Relaxed structures from a DFT study of interstitial H in a stack of amorphous Ta2O5 between TiN(001) electrodes with 5.2 more O per nm²

They can include metastable forms and reference structures, such as a clean host or a free molecule. Learned potentials proposed many of the starting structures, and made any amorphous part.

A periodic cell (HN65O112Ta40Ti65), relaxed in r2SCAN:
283
Lattice="10.79 0 0 0 10.79 0 -1.1909 1.031 29.9205" pbc="T T T"
Ti 9.651 1.358 0.036
Ti 10.447 7.912 0.025
Ti 7.131 2.918 0.099
Ti 0.604 3.796 0.106
Ti 6.354 7.151 0.097
Ti 1.338 10.44 0.123
N 2.616 4.219 0.225
N 7.566 0.879 0.311
N 0.968 1.733 0.301
N 5.064 2.532 0.268
N 9.23 3.348 0.312
N 6.773 5.015 0.293
N 0.099 5.888 0.259
N 4.231 6.736 0.262
N 8.409 7.519 0.251
N 1.799 8.391 0.289
N 5.944 9.222 0.286
N 10.068 10.025 0.305
N 3.417 0.099 0.389
Ti 5.505 0.484 0.395
N 5.509 0.485 2.337
N 9.661 1.312 2.346
N 7.157 2.965 2.315
N 0.532 3.809 2.301
Ti 2.617 4.215 2.322
N 4.673 4.638 2.306
Ti 6.755 5.052 2.326
N 8.826 5.456 2.325
Ti 0.108 5.88 2.319
N 2.183 6.291 2.311
Ti 4.238 6.697 2.309
N 6.333 7.112 2.297
Ti 8.419 7.52 2.338
N 10.485 7.945 2.304
Ti 1.791 8.354 2.332
N 3.848 8.781 2.336
N 7.997 9.605 2.324
Ti 10.071 10.018 2.346
N 1.344 10.438 2.314
Ti 7.628 0.891 2.391
Ti 0.954 1.737 2.358
N 3.014 2.153 2.381
Ti 5.052 2.604 2.373
Ti 9.235 3.401 2.354
Ti 5.919 9.151 2.377
Ti 3.387 10.865 2.395
Ti 5.511 0.477 4.427
N 2.604 4.221 4.435
N 0.103 5.876 4.434
N 4.261 6.702 4.447
Ti 6.338 7.116 4.438
N 1.768 8.362 4.439
Ti 1.355 10.431 4.445
N 7.582 0.896 4.484
Ti 9.651 1.317 4.505
N 0.94 1.726 4.454
Ti 3.021 2.151 4.523
N 5.093 2.561 4.477
Ti 7.162 2.98 4.469
N 9.238 3.391 4.463
Ti 0.522 3.816 4.454
Ti 4.677 4.638 4.46
N 6.749 5.046 4.476
Ti 8.819 5.459 4.456
Ti 2.183 6.289 4.475
N 8.405 7.531 4.458
Ti 10.473 7.937 4.472
Ti 3.85 8.77 4.481
N 5.923 9.189 4.469
Ti 7.993 9.603 4.464
N 10.065 10.023 4.458
N 3.429 10.853 4.483
Ti 2.62 4.229 6.548
Ti 0.07 5.877 6.542
Ti 1.768 8.38 6.534
N 5.513 0.482 6.596
Ti 7.573 0.89 6.589
N 9.647 1.318 6.643
Ti 0.929 1.694 6.551
N 3.026 2.139 6.63
Ti 5.136 2.575 6.594
N 7.169 2.98 6.646
Ti 9.206 3.421 6.577
N 0.521 3.803 6.583
N 4.687 4.626 6.623
Ti 6.751 5.064 6.624
N 8.81 5.469 6.599
N 2.183 6.287 6.6
Ti 4.3 6.677 6.56
N 6.331 7.114 6.606
Ti 8.368 7.512 6.591
N 10.47 7.95 6.592
N 3.848 8.766 6.591
Ti 5.936 9.191 6.582
N 7.995 9.611 6.617
Ti 10.06 10.024 6.56
N 1.352 10.434 6.588
Ti 3.44 10.845 6.568
N 0.964 1.702 8.601
Ti 2.999 2.133 8.623
N 9.255 3.424 8.619
N 2.601 4.199 8.585
N 0.088 5.872 8.613
N 8.383 7.528 8.649
N 1.75 8.349 8.578
N 5.914 9.194 8.596
N 3.426 10.865 8.637
N 7.584 0.902 8.695
Ti 9.7 1.308 8.737
N 5.114 2.546 8.679
Ti 0.509 3.825 8.734
N 6.743 5.071 8.737
Ti 2.178 6.264 8.74
N 4.255 6.675 8.655
Ti -0.277 7.969 8.71
Ti 3.816 8.724 8.727
N 10.066 10.049 8.66
Ti 7.22 2.995 8.913
Ti 7.988 9.618 8.944
Ti 1.346 10.442 8.933
Ti 5.515 0.475 8.964
Ti 4.627 4.585 9.008
Ti 6.287 7.139 9.038
Ti 8.841 5.533 9.114
O 0.569 3.61 10.54
O 3.637 8.832 10.541
O -0.304 7.981 10.572
O 7.564 3.148 10.735
O 2.155 6.097 10.652
O 7.795 9.549 10.746
O 1.603 10.455 10.697
O 5.248 11.026 10.707
O 4.282 4.28 10.776
O 6.179 7.481 10.794
O 10.008 1.403 10.853
O 9.007 5.809 10.903
O 3.203 1.733 11.229
H 9.806 0.544 11.251
Ta 3.447 10.469 11.414
Ta 0.302 2.657 12.122
Ta 9.854 7.202 12.081
Ta 6.699 8.806 12.179
Ta 3.978 3.11 12.32
Ta 2.222 5.726 12.412
O 5.777 2.765 12.482
Ta 7.59 3.485 12.577
O 1.939 3.712 12.704
O 4.779 9.537 12.677
O 9.61 3.526 12.764
O 8.173 7.771 12.824
O 0.394 6.053 12.87
O 2.92 7.321 12.987
O -0.086 8.751 12.975
O 0.766 1.099 13.113
O 6.957 5.136 13.187
O 2.569 10.058 13.198
O 7.091 10.378 13.227
O 4.055 4.987 13.303
O 5.641 7.582 13.612
O 3.818 2.047 14.039
O 7.783 2.239 13.991
Ta 0.649 10.118 13.967
Ta 3.802 8.611 14.128
O 9.541 10.743 14.136
Ta 5.605 5.799 14.469
Ta 7.875 11.273 14.705
O 1.721 8.505 14.921
O 5.628 3.98 15.318
O 4.196 6.902 15.428
O 4.26 9.784 15.55
O 6.028 1.058 15.726
Ta 4.583 2.445 15.665
O 7.04 6.332 15.759
O 9.727 7.932 15.78
O 7.246 9.677 15.775
O 0.531 10.453 15.877
O 3.107 3.533 16.189
O 0.985 5.817 16.222
O 8.894 1.069 16.502
Ta 0.831 7.649 16.46
Ta 7.98 8.066 16.495
O 0.597 2.7 16.587
Ta 0.103 1.034 17.129
Ta 5.39 10.312 17.066
O 5.749 8.388 17.222
O 4.182 1.34 17.34
Ta 1.772 4.296 17.299
O 2.533 8.017 17.319
O 7.629 3.314 17.469
O 5.318 5.449 17.491
Ta 4.142 7.012 17.529
Ta 7.113 5.12 17.734
O 8.393 6.545 17.854
O 2.901 5.582 18.014
O 8.532 8.989 18.005
O 6.748 11.152 18.224
O 1.569 11.262 18.202
Ta 8.086 1.651 18.311
O 0.111 7.784 18.259
O 4.122 10.081 18.621
O 9.884 1.211 18.771
O 2.498 2.966 18.751
O 0.449 4.392 18.751
Ta 3.128 1.092 19.141
O 4.552 7.522 19.261
Ta 9.344 7.769 19.388
O 7.008 5.105 19.542
O 7.994 2.409 20.064
O 7.394 7.948 20.163
O 4.665 1.306 20.343
Ta 1.191 3.615 20.3
Ta 3.649 8.838 20.324
O 9.202 6.268 20.459
O 2.538 10.417 20.643
O 1.876 1.829 20.749
O 9.643 9.06 20.8
O 2.384 4.814 20.957
O 2.726 7.487 21.147
O 7.074 10.633 21.132
O -0.462 3.433 21.229
Ta 7.212 6.289 21.195
O 5.338 5.983 21.394
O 4.833 9.262 21.635
Ta 8.501 3.077 21.802
Ta 8.073 9.233 21.851
Ta 5.625 0.881 21.975
O 7.925 4.771 22.232
Ta 3.564 5.911 22.176
O 6.683 2.31 22.328
Ta 2.056 11.52 22.441
O 7.447 7.592 22.641
O 3.977 1.442 22.92
O 3.981 4.335 23.145
O 0.4 11.047 23.065
O 1.812 5.947 23.227
O 9.144 2.152 23.311
O 1.798 2.43 23.325
O 8.779 10.103 23.331
O 4.206 7.281 23.395
O 2.84 9.968 23.442
O 5.824 10.411 23.538
Ta 4.444 9.126 23.779
Ta 3.332 2.954 24.36
Ta 9.686 11.48 24.41
Ta 1.379 5.903 24.975
O 0.451 7.623 25.013
O 5.154 3.05 25.282
O 2.436 4.252 25.35
O -0.259 5.045 25.457
O 0.287 1.361 25.564
O 4.606 8.748 25.62
O 3.006 1.463 25.679
O 8.346 1.225 25.763
O 7.861 4.26 25.87
O 9.561 9.989 25.868
O 5.49 5.925 25.978
O 2.651 6.874 26.026
O 1.322 9.831 26.318
Ta 6.08 4.179 26.371
O 9.208 7.206 26.423
Ta -0.074 8.563 26.537
Ta 9.155 5.419 26.735
Ta 4.333 7.19 26.748
Ta 1.672 11.668 26.831
Ta 8.794 11.188 27.42
O 1.884 2.519 28.044
O 0.788 7.615 28.049
O 5.841 3.732 28.137
O 3.692 5.861 28.135
O 7.629 5.992 28.067
O 7.078 10.707 28.112
O -0.075 11.463 28.139
O 8.545 2.191 28.198
O -0.639 4.826 28.191
O 5.046 8.151 28.202
O 9.363 9.25 28.158
O 2.724 10.543 28.192
Ti 1.849 3.064 29.719
Ti 7.609 6.387 29.778
Ti 1.003 7.401 29.815
Ti 2.683 9.924 29.832
Ti 3.475 5.659 29.869
Ti 6.781 10.658 29.914

A periodic cell (HN65O112Ta40Ti65), relaxed in r2SCAN:
283
Lattice="10.79 0 0 0 10.79 0 -1.1909 1.031 29.9205" pbc="T T T"
Ti 9.661 1.365 0.048
Ti 10.459 7.925 0.028
Ti 7.144 2.93 0.096
Ti 0.616 3.804 0.106
Ti 6.365 7.16 0.098
Ti 1.349 10.449 0.12
N 2.627 4.228 0.228
N 7.577 0.886 0.313
N 0.982 1.742 0.301
N 5.075 2.542 0.27
N 9.24 3.358 0.311
N 6.784 5.023 0.295
N 0.111 5.898 0.262
N 4.242 6.747 0.266
N 8.418 7.531 0.256
N 1.809 8.401 0.291
N 5.957 9.231 0.29
N 10.078 10.031 0.309
N 3.428 0.109 0.391
Ti 5.519 0.495 0.4
N 5.52 0.496 2.342
N 9.674 1.323 2.339
N 7.17 2.975 2.316
N 0.545 3.819 2.301
Ti 2.627 4.224 2.324
N 4.685 4.648 2.309
Ti 6.77 5.064 2.329
N 8.838 5.467 2.327
Ti 0.12 5.891 2.321
N 2.195 6.301 2.313
Ti 4.251 6.707 2.311
N 6.346 7.122 2.303
Ti 8.43 7.532 2.343
N 10.497 7.955 2.307
Ti 1.804 8.365 2.336
N 3.861 8.792 2.34
N 8.009 9.616 2.339
N 1.356 10.449 2.316
Ti 3.399 0.085 2.398
Ti 7.639 0.9 2.395
Ti 0.966 1.748 2.36
N 3.027 2.163 2.384
Ti 5.063 2.612 2.374
Ti 9.248 3.411 2.355
Ti 5.931 9.163 2.381
Ti 10.084 10.026 2.35
Ti 5.524 0.494 4.427
N 2.617 4.231 4.439
N 0.118 5.886 4.438
N 4.274 6.712 4.449
Ti 6.35 7.123 4.446
N 1.78 8.373 4.441
N 7.598 0.911 4.487
Ti 9.665 1.334 4.475
N 0.952 1.739 4.463
Ti 3.034 2.163 4.527
N 5.106 2.573 4.481
Ti 7.176 2.991 4.476
N 9.252 3.401 4.47
Ti 0.535 3.826 4.454
Ti 4.689 4.645 4.46
N 6.762 5.056 4.479
Ti 8.835 5.467 4.458
Ti 2.196 6.296 4.477
N 8.418 7.54 4.455
Ti 10.491 7.946 4.471
Ti 3.859 8.783 4.488
N 5.935 9.2 4.467
Ti 8.012 9.62 4.502
N 10.082 10.039 4.46
Ti 1.364 10.446 4.452
N 3.441 10.865 4.486
Ti 0.088 5.88 6.546
Ti 1.782 8.387 6.535
N 5.528 0.497 6.595
Ti 7.603 0.926 6.59
N 9.663 1.332 6.635
Ti 0.925 1.715 6.563
N 3.037 2.15 6.641
Ti 5.146 2.581 6.599
Ti 9.232 3.42 6.594
N 0.537 3.813 6.589
Ti 2.635 4.235 6.556
N 4.701 4.636 6.62
Ti 6.765 5.066 6.626
N 8.827 5.475 6.6
N 2.197 6.297 6.6
Ti 4.312 6.682 6.563
N 6.346 7.124 6.618
Ti 8.39 7.509 6.579
N 10.486 7.963 6.593
N 3.86 8.777 6.591
Ti 5.931 9.211 6.567
N 8.012 9.625 6.635
Ti 10.092 10.057 6.561
N 1.368 10.45 6.595
Ti 3.448 10.862 6.573
N 7.184 2.993 6.651
N 0.976 1.721 8.616
Ti 3.029 2.139 8.645
N 9.271 3.434 8.63
N 2.621 4.212 8.589
N 0.104 5.889 8.61
N 8.396 7.54 8.641
N 1.763 8.359 8.578
N 5.93 9.212 8.591
N 3.447 10.87 8.642
N 7.607 0.915 8.709
N 5.124 2.556 8.688
N 6.755 5.092 8.738
Ti 2.194 6.285 8.744
N 4.275 6.684 8.659
Ti -0.262 7.973 8.721
Ti 3.838 8.739 8.712
Ti 8.005 9.627 8.738
N 10.085 10.065 8.653
Ti 0.533 3.842 8.775
Ti 9.713 1.323 8.932
Ti 7.224 3.002 8.911
Ti 1.351 10.448 8.92
Ti 5.532 0.472 8.987
Ti 4.634 4.601 9.039
Ti 6.321 7.16 8.978
Ti 8.849 5.542 9.115
O 3.654 8.817 10.54
O 0.612 3.728 10.569
O 2.154 6.131 10.643
O -0.313 7.987 10.571
O 7.518 3.154 10.732
O 1.61 10.45 10.687
O 5.262 11.004 10.721
O 9.975 1.461 10.789
O 4.273 4.294 10.797
O 6.25 7.582 10.768
O 7.869 9.601 10.787
O 8.992 5.827 10.893
O 3.214 1.717 11.16
H 8.321 10.363 11.181
Ta 3.443 10.445 11.403
Ta 0.169 2.554 11.999
Ta 9.84 7.215 12.091
Ta 3.909 3.073 12.309
Ta 6.619 8.715 12.269
Ta 2.176 5.676 12.388
O 5.731 2.745 12.487
Ta 7.522 3.465 12.587
O 9.544 3.472 12.718
O 1.957 3.687 12.663
O 4.745 9.518 12.714
O 0.363 6.038 12.854
O 8.154 7.734 12.865
O 2.912 7.251 13.009
O -0.114 8.75 12.978
O 0.791 1.123 13.116
O 6.918 5.126 13.197
O 2.536 10.03 13.173
O 7.101 10.37 13.162
O 4.057 4.963 13.332
O 5.625 7.554 13.627
Ta 0.621 10.154 13.94
O 3.79 2.006 14.025
O 7.736 2.227 14.011
Ta 3.725 8.586 14.139
O 9.522 10.764 14.107
Ta 5.539 5.73 14.478
Ta 7.842 11.25 14.682
O 1.704 8.5 14.91
O 5.618 3.939 15.336
O 4.174 6.878 15.433
O 4.222 9.754 15.556
O 5.995 1.016 15.709
Ta 4.55 2.404 15.656
O 7.229 9.633 15.725
O 7.021 6.298 15.777
O 9.716 7.91 15.761
O 0.521 10.462 15.846
O 3.084 3.513 16.174
O 0.969 5.8 16.208
Ta 0.813 7.632 16.446
O 8.866 1.041 16.485
Ta 7.965 8.033 16.47
O 0.564 2.694 16.585
Ta 0.075 1.024 17.114
Ta 5.361 10.281 17.061
O 5.729 8.371 17.22
O 4.151 1.321 17.327
Ta 1.749 4.281 17.286
O 2.514 7.996 17.308
O 7.614 3.298 17.454
O 5.292 5.426 17.488
Ta 4.122 6.99 17.531
Ta 7.097 5.109 17.701
O 8.392 6.525 17.842
O 2.877 5.563 18.01
O 8.509 8.969 17.978
O 0.095 7.778 18.24
O 6.721 11.134 18.207
O 1.541 11.251 18.188
Ta 8.059 1.633 18.295
O 4.092 10.065 18.613
O 2.476 2.951 18.741
O 0.433 4.385 18.743
O 9.856 1.192 18.756
Ta 3.098 1.078 19.134
O 4.53 7.512 19.259
Ta 9.324 7.759 19.368
O 6.993 5.108 19.516
O 7.971 2.393 20.048
O 7.38 7.939 20.147
O 4.643 1.283 20.331
Ta 1.175 3.607 20.291
Ta 3.626 8.831 20.319
O 9.191 6.26 20.444
O 2.507 10.405 20.633
O 1.861 1.821 20.742
O 9.634 9.048 20.784
O 2.369 4.805 20.953
O 2.708 7.48 21.147
O 7.065 10.612 21.126
O -0.479 3.414 21.214
Ta 7.199 6.275 21.169
O 5.324 5.974 21.382
O 4.809 9.271 21.625
Ta 8.481 3.058 21.786
Ta 8.072 9.219 21.845
Ta 5.609 0.856 21.961
O 7.906 4.753 22.207
Ta 3.554 5.903 22.167
O 6.668 2.286 22.313
Ta 2.046 11.514 22.436
O 7.445 7.577 22.623
O 3.967 1.43 22.911
O 3.974 4.327 23.135
O 0.39 11.043 23.063
O 1.807 5.941 23.227
O 9.129 2.142 23.303
O 1.792 2.423 23.32
O 8.773 10.095 23.327
O 4.202 7.276 23.386
O 2.823 9.959 23.437
O 5.812 10.396 23.533
Ta 4.428 9.118 23.777
Ta 3.33 2.947 24.351
Ta 9.68 11.475 24.404
Ta 1.379 5.897 24.976
O 0.459 7.623 25.018
O 5.152 3.052 25.276
O 2.432 4.242 25.342
O -0.261 5.045 25.459
O 0.285 1.359 25.56
O 4.589 8.746 25.619
O 3.008 1.458 25.672
O 8.346 1.228 25.764
O 7.86 4.266 25.873
O 9.564 9.991 25.867
O 5.492 5.929 25.98
O 2.655 6.858 26.029
O 1.326 9.835 26.319
Ta 6.078 4.18 26.366
O 9.212 7.211 26.424
Ta -0.07 8.566 26.538
Ta 9.155 5.424 26.739
Ta 4.333 7.19 26.754
Ta 1.673 11.672 26.825
Ta 8.802 11.198 27.42
O 1.893 2.523 28.04
O 5.847 3.737 28.135
O 3.698 5.867 28.142
O 7.637 6.005 28.072
O 0.796 7.624 28.051
O 7.083 10.713 28.11
O -0.067 11.47 28.14
O 8.554 2.195 28.203
O -0.632 4.835 28.192
O 5.053 8.157 28.203
O 9.37 9.259 28.161
O 2.728 10.55 28.192
Ti 1.86 3.07 29.715
Ti 7.62 6.398 29.783
Ti 1.013 7.412 29.817
Ti 2.693 9.935 29.832
Ti 3.485 5.665 29.879
Ti 6.79 10.667 29.906

A periodic cell (HN65O112Ta40Ti65), relaxed in r2SCAN:
283
Lattice="10.79 0 0 0 10.79 0 -1.1909 1.031 29.9205" pbc="T T T"
Ti 9.649 1.354 0.044
Ti 10.445 7.912 0.022
Ti 7.131 2.917 0.091
Ti 0.604 3.79 0.1
Ti 6.355 7.149 0.098
Ti 1.334 10.438 0.116
N 2.615 4.216 0.22
N 8.408 7.516 0.248
N 7.565 0.876 0.304
N 0.969 1.731 0.295
N 5.064 2.532 0.263
N 9.228 3.348 0.306
N 6.773 5.012 0.289
N 0.097 5.886 0.255
N 4.229 6.735 0.259
N 1.797 8.389 0.286
N 5.943 9.22 0.282
N 10.067 10.021 0.299
N 3.416 0.097 0.386
Ti 5.508 0.483 0.392
N 5.507 0.483 2.333
N 9.661 1.311 2.329
N 7.158 2.963 2.311
Ti 9.236 3.397 2.348
N 0.531 3.807 2.294
Ti 2.613 4.216 2.317
N 4.673 4.636 2.302
Ti 6.759 5.051 2.323
N 8.825 5.454 2.324
Ti 0.104 5.876 2.314
N 2.181 6.288 2.305
Ti 4.24 6.693 2.301
N 6.333 7.11 2.294
Ti 8.415 7.521 2.334
N 10.484 7.942 2.301
Ti 1.792 8.35 2.327
N 3.847 8.78 2.335
N 7.996 9.603 2.321
Ti 10.07 10.015 2.344
N 1.343 10.436 2.311
Ti 7.626 0.889 2.388
Ti 0.952 1.738 2.356
N 3.014 2.15 2.376
Ti 5.048 2.599 2.369
Ti 5.918 9.151 2.372
Ti 3.386 10.861 2.387
Ti 5.517 0.481 4.419
Ti 0.517 3.811 4.447
N 2.603 4.218 4.429
N 0.102 5.873 4.432
N 4.261 6.697 4.437
Ti 6.341 7.11 4.433
N 1.763 8.361 4.425
Ti 1.343 10.433 4.444
N 7.585 0.895 4.487
Ti 9.645 1.317 4.464
N 0.935 1.726 4.456
Ti 3.022 2.148 4.52
N 5.094 2.56 4.472
Ti 7.164 2.98 4.469
N 9.237 3.388 4.466
Ti 4.679 4.631 4.454
N 6.749 5.043 4.475
Ti 8.819 5.456 4.454
Ti 2.18 6.284 4.468
N 8.404 7.528 4.455
Ti 10.47 7.934 4.466
Ti 3.846 8.769 4.494
N 5.925 9.187 4.459
Ti 7.999 9.603 4.465
N 10.063 10.025 4.457
N 3.427 10.854 4.467
Ti 2.616 4.229 6.543
Ti 0.066 5.86 6.541
Ti 1.747 8.369 6.514
Ti 3.438 10.852 6.548
N 5.516 0.482 6.589
Ti 7.596 0.894 6.593
N 9.646 1.317 6.628
Ti 0.896 1.702 6.551
N 3.021 2.138 6.616
Ti 5.143 2.57 6.584
Ti 9.213 3.397 6.596
N 0.519 3.8 6.582
N 4.689 4.621 6.613
Ti 6.755 5.063 6.627
N 8.81 5.463 6.597
N 2.181 6.285 6.591
Ti 4.305 6.667 6.555
N 6.332 7.112 6.604
Ti 8.369 7.513 6.593
N 10.464 7.949 6.588
N 3.847 8.764 6.559
Ti 5.947 9.196 6.566
N 7.997 9.611 6.621
Ti 10.052 10.046 6.559
N 1.346 10.436 6.59
N 7.172 2.978 6.65
N 0.966 1.702 8.607
Ti 3.011 2.12 8.59
N 9.26 3.419 8.631
N 2.608 4.2 8.571
N 0.09 5.876 8.608
N 4.255 6.674 8.643
N 8.374 7.526 8.648
N 1.749 8.35 8.559
Ti 3.798 8.763 8.58
N 5.906 9.194 8.582
N 3.432 10.848 8.623
N 7.591 0.899 8.71
N 5.108 2.533 8.676
N 6.737 5.077 8.74
Ti 2.191 6.273 8.731
Ti -0.269 7.959 8.706
N 10.067 10.053 8.66
Ti 0.519 3.834 8.772
Ti 7.214 2.986 8.912
Ti 7.995 9.617 8.926
Ti 1.341 10.426 8.883
Ti 5.509 0.457 8.969
Ti 9.708 1.308 8.982
Ti 4.623 4.569 9.015
Ti 6.259 7.148 9.034
Ti 8.828 5.538 9.118
O 0.64 3.73 10.562
O 2.183 6.121 10.646
O -0.293 7.982 10.563
O 3.621 8.719 10.554
O 7.524 3.143 10.734
O 7.765 9.514 10.738
O 1.663 10.372 10.671
O 5.212 10.976 10.707
O 10.039 1.487 10.793
O 4.277 4.237 10.776
O 6.034 7.528 10.805
O 8.984 5.829 10.897
H 4.337 8.139 10.887
O 3.189 1.685 11.312
Ta 3.407 10.509 11.467
Ta 0.216 2.582 12.024
Ta 9.852 7.226 12.078
Ta 6.714 8.836 12.194
Ta 3.954 3.126 12.367
Ta 2.181 5.691 12.398
O 5.759 2.753 12.512
Ta 7.56 3.477 12.582
O 4.735 9.48 12.643
O 9.572 3.497 12.715
O 1.953 3.703 12.685
O 8.161 7.77 12.825
O 0.365 6.047 12.853
O 2.912 7.278 13.01
O -0.091 8.751 12.982
O 0.773 1.115 13.132
O 6.947 5.136 13.19
O 2.564 10.074 13.22
O 4.061 4.977 13.313
O 7.037 10.393 13.251
O 5.639 7.584 13.638
O 7.775 2.248 14.017
Ta 0.614 10.152 13.965
O 3.816 2.044 14.074
Ta 3.776 8.586 14.145
O 9.512 10.738 14.144
Ta 5.605 5.805 14.475
Ta 7.857 11.289 14.73
O 1.716 8.512 14.925
O 5.628 3.989 15.344
O 4.183 6.895 15.444
O 4.267 9.776 15.544
O 6.023 1.062 15.748
Ta 4.58 2.455 15.692
O 7.035 6.328 15.775
O 9.719 7.937 15.786
O 7.235 9.679 15.787
O 0.521 10.468 15.873
O 3.101 3.545 16.207
O 0.978 5.822 16.224
O 8.881 1.069 16.508
Ta 0.824 7.655 16.46
Ta 7.973 8.07 16.506
O 0.583 2.709 16.601
Ta 0.095 1.041 17.138
Ta 5.38 10.308 17.074
O 5.741 8.387 17.234
Ta 1.758 4.304 17.306
O 2.526 8.022 17.324
O 4.173 1.344 17.356
O 7.618 3.31 17.479
O 5.31 5.451 17.516
Ta 4.131 7.011 17.543
Ta 7.106 5.121 17.737
O 8.388 6.548 17.862
O 2.886 5.588 18.03
O 8.529 8.993 18.012
O 6.738 11.147 18.235
O 1.559 11.264 18.203
Ta 8.072 1.649 18.323
O 0.107 7.787 18.261
O 4.108 10.081 18.626
O 9.872 1.212 18.777
O 2.485 2.969 18.758
O 0.439 4.4 18.761
Ta 3.118 1.096 19.15
O 4.543 7.527 19.272
Ta 9.342 7.768 19.393
O 7.012 5.105 19.548
O 7.982 2.408 20.073
O 7.391 7.948 20.166
O 4.655 1.305 20.348
Ta 1.183 3.62 20.307
Ta 3.638 8.843 20.331
O 9.202 6.271 20.469
O 2.524 10.421 20.647
O 1.867 1.833 20.754
O 9.64 9.062 20.803
O 2.379 4.817 20.962
O 7.068 10.632 21.136
O -0.471 3.434 21.233
Ta 7.208 6.289 21.199
O 2.718 7.492 21.156
O 5.334 5.985 21.396
O 4.822 9.275 21.64
Ta 8.492 3.079 21.81
Ta 8.069 9.234 21.853
Ta 5.618 0.878 21.981
O 7.917 4.773 22.24
Ta 3.561 5.914 22.179
O 6.676 2.307 22.334
Ta 2.048 11.522 22.445
O 7.443 7.594 22.644
O 3.97 1.444 22.922
O 3.977 4.338 23.147
O 0.391 11.05 23.067
O 1.81 5.949 23.23
O 9.138 2.157 23.318
O 1.792 2.434 23.327
O 8.773 10.106 23.333
O 4.204 7.285 23.397
O 2.83 9.97 23.447
O 5.817 10.414 23.546
Ta 4.436 9.13 23.785
Ta 3.328 2.956 24.361
Ta 9.68 11.482 24.414
Ta 1.376 5.905 24.978
O 0.447 7.624 25.013
O 5.152 3.052 25.28
O 2.433 4.254 25.353
O -0.263 5.044 25.453
O 0.284 1.363 25.565
O 4.597 8.751 25.625
O 3.004 1.463 25.677
O 8.339 1.226 25.765
O 7.858 4.261 25.864
O 9.558 9.991 25.868
O 5.487 5.927 25.974
O 2.647 6.875 26.029
O 1.319 9.832 26.316
Ta 6.077 4.181 26.367
O 9.205 7.207 26.421
Ta -0.078 8.564 26.536
Ta 9.152 5.419 26.731
Ta 4.33 7.189 26.75
Ta 1.67 11.668 26.828
Ta 8.79 11.191 27.422
O 1.883 2.517 28.041
O 0.785 7.616 28.046
O 5.84 3.73 28.133
O 3.691 5.859 28.133
O 7.624 5.99 28.061
O 7.073 10.704 28.107
O -0.075 11.46 28.137
O 8.544 2.188 28.199
O -0.642 4.826 28.185
O 5.047 8.148 28.201
O 9.36 9.249 28.156
O 2.724 10.541 28.187
Ti 1.848 3.062 29.717
Ti 7.608 6.384 29.772
Ti 1.001 7.399 29.812
Ti 2.682 9.923 29.826
Ti 3.474 5.654 29.869
Ti 6.779 10.657 29.908
